Relaxed crystal structures

LiPtIn2 (Fm-3m), relaxed in PBE:
{"group": "Fm-3m", "cell": {"a": 6.622}, "sites": [["Pt", "4a", 0, 0, 0], ["Li", "4b", 0.5, 0.5, 0.5], ["In", "8c", 0.25, 0.25, 0.25]]}

Mg2PtIn2 (Pn-3m), relaxed in PBE:
{"group": "Pn-3m", "origin": 1, "cell": {"a": 6.28}, "sites": [["Pt", "2a", 0, 0, 0], ["In", "4b", 0.25, 0.25, 0.25], ["Mg", "4c", 0.75, 0.75, 0.75]]}

Li2PtIn2 (Pn-3m), relaxed in PBE:
{"group": "Pn-3m", "origin": 1, "cell": {"a": 6.111}, "sites": [["Pt", "2a", 0, 0, 0], ["In", "4b", 0.25, 0.25, 0.25], ["Li", "4c", 0.75, 0.75, 0.75]]}

LiPtIn4 (I422), relaxed in PBE:
{"group": "I422", "cell": {"a": 6.821, "c": 5.454}, "sites": [["Pt", "2a", 0, 0, 0], ["Li", "2b", 0, 0, 0.5], ["In", "8j", 0.1608, 0.6608, 0.25]]}

Mg2PtCuIn2 (F222), relaxed in PBE:
{"group": "F222", "cell": {"a": 9.373, "b": 9.301, "c": 5.349}, "sites": [["Pt", "4a", 0, 0, 0], ["Cu", "4b", 0, 0, 0.5], ["In", "8j", 0.0899, 0.25, 0.25], ["Mg", "8i", 0.25, 0.578, 0.25]]}

Mg2PtAgIn2 (F222), relaxed in PBE:
{"group": "F222", "cell": {"a": 9.404, "b": 9.496, "c": 5.59}, "sites": [["Pt", "4a", 0, 0, 0], ["Ag", "4b", 0, 0, 0.5], ["In", "8j", 0.0912, 0.25, 0.25], ["Mg", "8i", 0.25, 0.5769, 0.25]]}

CaPtIn4 (Cmcm), relaxed in PBE:
{"group": "Cmcm", "cell": {"a": 4.492, "b": 16.817, "c": 7.751}, "sites": [["Ca", "4c", 0, 0.1305, 0.25], ["Pt", "4c", 0, 0.7724, 0.25], ["In", "8f", 0, 0.3175, 0.0484], ["In", "4c", 0, 0.9357, 0.25], ["In", "4b", 0, 0.5, 0]]}

Mg2PtZnIn2 (F222), relaxed in PBE:
{"group": "F222", "cell": {"a": 9.675, "b": 9.649, "c": 5.163}, "sites": [["Pt", "4a", 0, 0, 0], ["Zn", "4b", 0, 0, 0.5], ["In", "8j", 0.0987, 0.25, 0.25], ["Mg", "8i", 0.25, 0.587, 0.25]]}

MgPtCuIn3 (C2), relaxed in PBE:
{"group": "C2", "cell": {"a": 5.321, "b": 9.433, "c": 5.347, "beta": 116.36}, "sites": [["Pt", "2b", 0, 0.5, 0.5], ["Cu", "2b", 0, 0.0009, 0.5], ["Mg", "2a", 0, 0.5804, 0], ["In", "2a", 0, 0.9124, 0], ["In", "4c", 0.8335, 0.2481, 0.6852]]}

LiMg2PtIn2 (F222), relaxed in PBE:
{"group": "F222", "cell": {"a": 9.415, "b": 9.423, "c": 5.392}, "sites": [["Pt", "4a", 0, 0, 0], ["Li", "4b", 0, 0, 0.5], ["In", "8j", 0.0885, 0.25, 0.25], ["Mg", "8i", 0.25, 0.5817, 0.25]]}

Mg2PtCuIn2 (Fdd2), relaxed in PBE:
{"group": "Fdd2", "cell": {"a": 5.366, "b": 9.463, "c": 18.43}, "sites": [["Pt", "8a", 0, 0, 0.125], ["Cu", "8a", 0, 0, 0.8731], ["Mg", "8a", 0, 0, 0.4106], ["Mg", "8a", 0, 0, 0.5866], ["In", "16b", 0.006, 0.1661, -0.0012]]}

Mg2PtCuIn2 (C2), relaxed in PBE:
{"group": "C2", "cell": {"a": 8.647, "b": 6.676, "c": 5.322, "beta": 130.61}, "sites": [["Pt", "2a", 0, 0, 0], ["Cu", "2b", 0, 0.0003, 0.5], ["In", "4c", 0.1619, 0.657, 0.9097], ["Mg", "4c", 0.8311, 0.3264, 0.5871]]}
